Relaxed point defects in BeSiK2H6 (P3m1)

Each is one defect in a periodic cell, named by the atoms that it adds and removes. Nearby atoms may have rearranged, and its site needn't be the most stable one. Unless it was free, the lattice is the bulk crystal's, which may come from another functional.

One Si vacancy (Be8H48K16Si7), relaxed in r2SCAN:
79
Lattice="5.3277 9.2278 0 5.3277 -9.2278 0 0 18.4556 -13.4917" pbc="T T T"
Be 5.315 18.423 -13.456
Be 2.648 13.835 -13.353
Be 7.984 13.836 -13.352
K 2.663 19.969 -13.039
K 7.967 19.967 -13.043
K 5.316 15.362 -12.796
K 5.317 24.754 -12.625
H 5.315 11.004 -11.41
Si 5.318 18.48 -11.182
H 5.317 10.31 -11.112
Si 2.708 13.683 -11.085
Si 7.926 13.683 -11.085
H 5.318 7.993 -10.432
H 2.786 12.319 -10.395
H 7.847 12.319 -10.395
H 5.319 17.157 -10.428
H 4.17 19.144 -10.424
H 6.467 19.144 -10.424
H 1.542 14.241 -10.283
H 9.091 14.24 -10.281
H 3.828 14.357 -10.295
H 6.806 14.357 -10.296
K 2.998 7.679 -8.978
K 7.64 7.679 -8.98
K 5.318 2.982 -8.897
K 5.316 12.299 -8.844
H 1.192 8.604 -7.22
H 9.447 8.603 -7.221
H 2.667 5.934 -7.092
H 7.973 5.933 -7.094
H 3.849 3.871 -7.002
H 6.795 3.868 -7.006
H 5.317 10.519 -6.987
H 3.841 13.105 -6.984
H 6.803 13.102 -6.996
H 5.319 1.404 -6.903
H 6.507 8.473 -6.754
Be 5.319 18.448 -6.77
Be 2.665 4.577 -6.688
Be 7.976 4.578 -6.686
H 4.13 8.471 -6.75
Be 5.319 9.193 -6.479
K 5.32 15.408 -6.431
K 5.32 6.09 -6.161
K 7.999 10.723 -6.152
K 2.638 10.722 -6.149
Si 5.318 -0.135 -4.484
Si 2.644 4.611 -4.419
Si 7.99 4.613 -4.417
Si 5.32 9.257 -4.193
H 5.318 -1.443 -3.688
H 4.174 0.535 -3.725
H 6.461 0.536 -3.724
H 1.491 5.269 -3.664
H 9.144 5.271 -3.661
H 2.633 3.292 -3.646
H 8.003 3.293 -3.646
H 3.772 5.27 -3.623
H 6.862 5.27 -3.619
H 5.32 7.897 -3.498
H 4.176 9.875 -3.388
H 6.462 9.876 -3.386
K 5.318 -5.958 -2.278
K 2.794 -1.714 -2.204
K 7.84 -1.717 -2.206
K 5.317 3.177 -2.148
Be 5.316 9.245 -0.671
H 5.315 -7.826 -0.588
H 1.189 -0.662 -0.555
H 9.443 -0.664 -0.557
H 5.314 1.314 -0.414
H 3.831 -5.267 -0.321
H 6.797 -5.263 -0.315
H 4.125 -0.739 -0.278
H 6.502 -0.74 -0.286
H 3.844 3.929 -0.227
H 6.784 3.93 -0.222
H 2.628 -3.223 -0.115
H 8.006 -3.221 -0.114
